Relaxed surfaces of Li2TiSiO5 (P4/nmm)

Miller indices refer to the conventional cell with roughly a = 6.5 Å, c = 4.5 Å. A slab's termination, or an adsorbate's site, needn't be the most stable one. Unless it was free, the lattice is the bulk crystal's, which may come from another functional.

A (100) slab (8 Li, 20 O, 4 Si and 4 Ti atoms), relaxed in r2SCAN+rVV10:
36
Lattice="4.3602 0 0 0 6.4185 0 0 0 27.5369" pbc="T T F"
Li 0.294 2.108 7.248
O 2.959 1.714 7.401
Si 2.22 1.663 8.789
O 1.209 3.019 8.803
O 1.26 0.296 8.855
Ti 1.72 4.879 9.139
O 3.412 4.86 9.255
O 3.09 1.687 10.186
Li 4.231 0.04 10.42
Li 4.226 3.312 10.438
O 1.187 4.857 10.918
O 0.896 1.662 12.144
Ti 2.597 1.668 12.101
O 3.128 6.196 12.14
O 3.136 3.557 12.159
Si 2.191 4.873 12.216
O 1.238 4.876 13.523
Li 0.008 0.07 13.757
Li 4.352 3.28 13.78
O 3.122 1.667 14.014
Si 2.169 1.664 15.321
O 1.224 0.348 15.378
O 1.232 2.987 15.397
Ti 1.763 4.877 15.436
O 3.464 4.872 15.392
O 3.173 1.648 16.619
Li 0.135 0.102 17.099
Li 0.129 3.249 17.117
O 1.27 4.896 17.351
O 0.948 1.651 18.282
Ti 2.64 1.67 18.398
O 3.1 3.506 18.682
Si 2.14 4.873 18.748
O 3.151 6.228 18.733
O 1.401 4.923 20.136
Li 4.066 5.317 20.289

A (100) slab (12 Li, 30 O, 6 Si and 6 Ti atoms), relaxed in r2SCAN+rVV10 with the first 22 atoms held:
54
Lattice="4.3602 0 0 0 6.4185 0 0 0 33.9554" pbc="T T F"
O 1.224 4.814 13.481
Li 0 0 13.768
Li 0 3.209 13.768
O 3.136 1.605 14.056
O 1.224 0.288 15.373
Si 2.18 1.605 15.373
O 1.224 2.921 15.373
Ti 1.753 4.814 15.373
O 3.462 4.814 15.373
O 3.136 1.605 16.69
Li 0 0 16.978
Li 0 3.209 16.978
O 1.224 4.814 17.265
O 0.899 1.605 18.582
Ti 2.607 1.605 18.582
O 3.136 3.497 18.582
Si 2.18 4.814 18.582
O 3.136 6.131 18.582
O 1.224 4.814 19.899
Li 0 0 20.187
Li 0 3.209 20.187
O 3.136 1.605 20.475
Li 0.33 1.948 7.26
O 2.978 1.64 7.416
O 1.263 0.243 8.848
Si 2.238 1.603 8.804
O 1.225 2.955 8.806
Ti 1.728 4.818 9.118
O 3.419 4.803 9.243
O 3.097 1.62 10.205
Li 4.233 3.242 10.425
Li 4.24 6.393 10.42
O 1.199 4.8 10.897
Ti 2.608 1.607 12.137
O 3.138 6.135 12.147
O 0.908 1.605 12.176
O 3.144 3.496 12.159
Si 2.2 4.813 12.192
O 1.216 0.287 21.796
Si 2.16 1.603 21.764
O 1.223 2.926 21.809
Ti 1.752 4.816 21.818
O 3.452 4.814 21.779
O 3.161 1.591 23.059
Li 0.127 0.032 23.53
Li 0.12 3.184 23.535
O 1.263 4.83 23.75
O 0.941 1.594 24.713
Ti 2.632 1.609 24.838
O 3.097 3.452 25.107
O 3.136 6.164 25.15
Si 2.122 4.812 25.151
O 1.383 4.849 26.539
Li 4.031 5.158 26.695
